Relaxed structures: Fm-3m RbBr(100) on Fm-3m Tl2PtCl6(100)

2 cells of RbBr(100) on 1 of Tl2PtCl6(100), with [010] along [011]; the film is strained by +0.0% and +0.0% in the plane and +0.3% along its normal. The learned potential PET-MAD placed the film on the substrate, for up to three pairs of terminations. DFT then relaxed up to 6 Å on each side of the interface, with the rest of the substrate held and the rest of the film rigid, and the same atoms of each slab alone.

The interface (12 Br, 24 Cl, 4 Pt, 12 Rb and 8 Tl atoms), relaxed in r2SCAN+rVV10:
60
Lattice="6.8572 0 0 0 6.8572 0 0 0 53.76" pbc="T T F"
Cl 3.421 3.421 7.304
Tl 3.414 6.856 7.631
Pt 3.425 3.422 9.641
Cl 1.784 1.765 9.667
Cl 5.074 1.772 9.654
Cl 1.772 5.069 9.661
Cl 5.062 5.084 9.657
Cl 3.431 3.424 11.981
Tl 0.006 3.426 12.086
Tl 3.431 6.853 12.154
Cl 6.855 6.856 12.231
Pt 0 0 14.566
Cl 1.646 1.646 14.566
Cl 5.212 1.646 14.566
Cl 1.646 5.212 14.566
Cl 5.212 5.212 14.566
Cl 0 0 16.894
Tl 3.429 0 16.991
Tl 0 3.429 16.991
Cl 3.429 3.429 17.088
Cl 1.783 1.783 19.415
Cl 5.074 1.783 19.415
Pt 3.429 3.429 19.415
Cl 1.783 5.074 19.415
Cl 5.074 5.074 19.415
Cl 3.43 3.429 21.745
Tl 0.002 3.428 21.828
Tl 3.431 0.001 21.87
Cl 0.001 0.001 21.983
Pt 0.006 0.001 24.313
Cl 5.214 1.649 24.312
Cl 1.647 1.655 24.293
Cl 1.653 5.21 24.305
Cl 5.221 5.204 24.296
Tl 0.01 3.435 26.318
Cl 0.009 -0.001 26.64
Rb 5.134 1.533 29.246
Rb 1.81 5.341 29.232
Br 1.726 1.937 29.274
Br 5.218 4.936 29.287
Br 5.196 1.656 32.669
Rb 1.767 1.776 32.667
Rb 5.218 5.087 32.673
Br 1.788 5.206 32.664
Br 1.782 1.712 36.093
Rb 5.211 1.712 36.093
Rb 1.782 5.14 36.093
Br 5.211 5.14 36.093
Rb 1.782 1.712 39.532
Br 5.211 1.712 39.532
Br 1.782 5.14 39.532
Rb 5.211 5.14 39.532
Br 1.778 1.711 42.97
Rb 5.222 1.72 42.977
Rb 1.794 5.148 42.977
Br 5.206 5.14 42.97
Rb 1.783 1.711 46.398
Br 5.211 1.71 46.398
Br 1.782 5.139 46.398
Rb 5.211 5.14 46.398

The strained slab of Fm-3m RbBr(100) alone (12 Br and 12 Rb atoms), relaxed in r2SCAN+rVV10:
24
Lattice="6.8572 0 0 0 6.8572 0 0 0 30.24" pbc="T T F"
Br 1.784 1.712 6.535
Rb 5.215 1.71 6.546
Rb 1.789 5.143 6.543
Br 5.216 5.147 6.537
Rb 1.793 1.712 9.952
Br 5.219 1.708 9.966
Br 1.792 5.141 9.964
Rb 5.224 5.13 9.953
Br 1.792 1.702 13.4
Rb 5.22 1.702 13.4
Rb 1.792 5.131 13.4
Br 5.22 5.131 13.4
Rb 1.792 1.702 16.838
Br 5.22 1.702 16.838
Br 1.792 5.131 16.838
Rb 5.22 5.131 16.838
Br 1.787 1.701 20.277
Rb 5.232 1.71 20.284
Rb 1.803 5.139 20.284
Br 5.216 5.13 20.277
Rb 1.792 1.702 23.704
Br 5.22 1.7 23.705
Br 1.792 5.129 23.705
Rb 5.221 5.13 23.704
